Relaxed crystal structures

Cs2AgVCl6 (P-3m1), relaxed in r2SCAN+rVV10:
{"group": "P-3m1", "cell": {"a": 7.113, "c": 6.348}, "sites": [["Cs", "2d", "1/3", "2/3", 0.2387], ["Ag", "1a", 0, 0, 0], ["V", "1b", 0, 0, 0.5], ["Cl", "6i", 0.1614, 0.8386, 0.714]]}

VCl2 (P-3m1), relaxed in r2SCAN+rVV10:
{"group": "P-3m1", "cell": {"a": 3.543, "c": 5.82}, "sites": [["V", "1a", 0, 0, 0], ["Cl", "2d", "1/3", "2/3", 0.2396]]}

VCl2 (P-3m1), relaxed in r2SCAN+U:
{"group": "P-3m1", "cell": {"a": 3.611, "c": 6.081}, "sites": [["V", "1a", 0, 0, 0], ["Cl", "2d", "1/3", "2/3", 0.2277]]}

VI2 (P-3m1), relaxed in r2SCAN+rVV10:
{"group": "P-3m1", "cell": {"a": 4.041, "c": 6.774}, "sites": [["V", "1a", 0, 0, 0], ["I", "2d", "1/3", "2/3", 0.2397]]}

Cs2NbVBr6 (P-3m1), relaxed in r2SCAN+rVV10:
{"group": "P-3m1", "cell": {"a": 7.594, "c": 6.213}, "sites": [["Cs", "2d", "1/3", "2/3", 0.2429], ["Nb", "1a", 0, 0, 0], ["V", "1b", 0, 0, 0.5], ["Br", "6i", 0.1655, 0.8345, 0.7416]]}

Cs2NbVBr6 (P-3m1), relaxed in r2SCAN+rVV10:
{"group": "P-3m1", "cell": {"a": 7.507, "c": 6.572}, "sites": [["Cs", "2d", "1/3", "2/3", 0.2426], ["Nb", "1a", 0, 0, 0], ["V", "1b", 0, 0, 0.5], ["Br", "6i", 0.1637, 0.8363, 0.7409]]}

Rb2NbVBr6 (P-3m1), relaxed in r2SCAN+rVV10:
{"group": "P-3m1", "cell": {"a": 7.473, "c": 6.132}, "sites": [["Rb", "2d", "1/3", "2/3", 0.2439], ["Nb", "1a", 0, 0, 0], ["V", "1b", 0, 0, 0.5], ["Br", "6i", 0.1686, 0.8314, 0.7418]]}

CsVBr3 (P63/mmc), relaxed in r2SCAN+rVV10:
{"group": "P6_3/mmc", "cell": {"a": 7.529, "c": 6.237}, "sites": [["Cs", "2c", "1/3", "2/3", 0.25], ["V", "2a", 0, 0, 0], ["Br", "6h", 0.8378, 0.6756, 0.25]]}

LiVTe2 (C2/m), relaxed in r2SCAN+rVV10:
{"group": "C2/m", "cell": {"a": 7.182, "b": 3.837, "c": 6.676, "beta": 90.03}, "sites": [["Li", "2a", 0, 0, 0], ["V", "2c", 0, 0, 0.5], ["Te", "4i", 0.3243, 0, 0.7331]]}

Cs2NbVBr6 (P-3m1), relaxed in r2SCAN+U:
{"group": "P-3m1", "cell": {"a": 7.716, "c": 6.363}, "sites": [["Cs", "2d", "1/3", "2/3", 0.2441], ["Nb", "1a", 0, 0, 0], ["V", "1b", 0, 0, 0.5], ["Br", "6i", 0.1626, 0.8374, 0.7431]]}
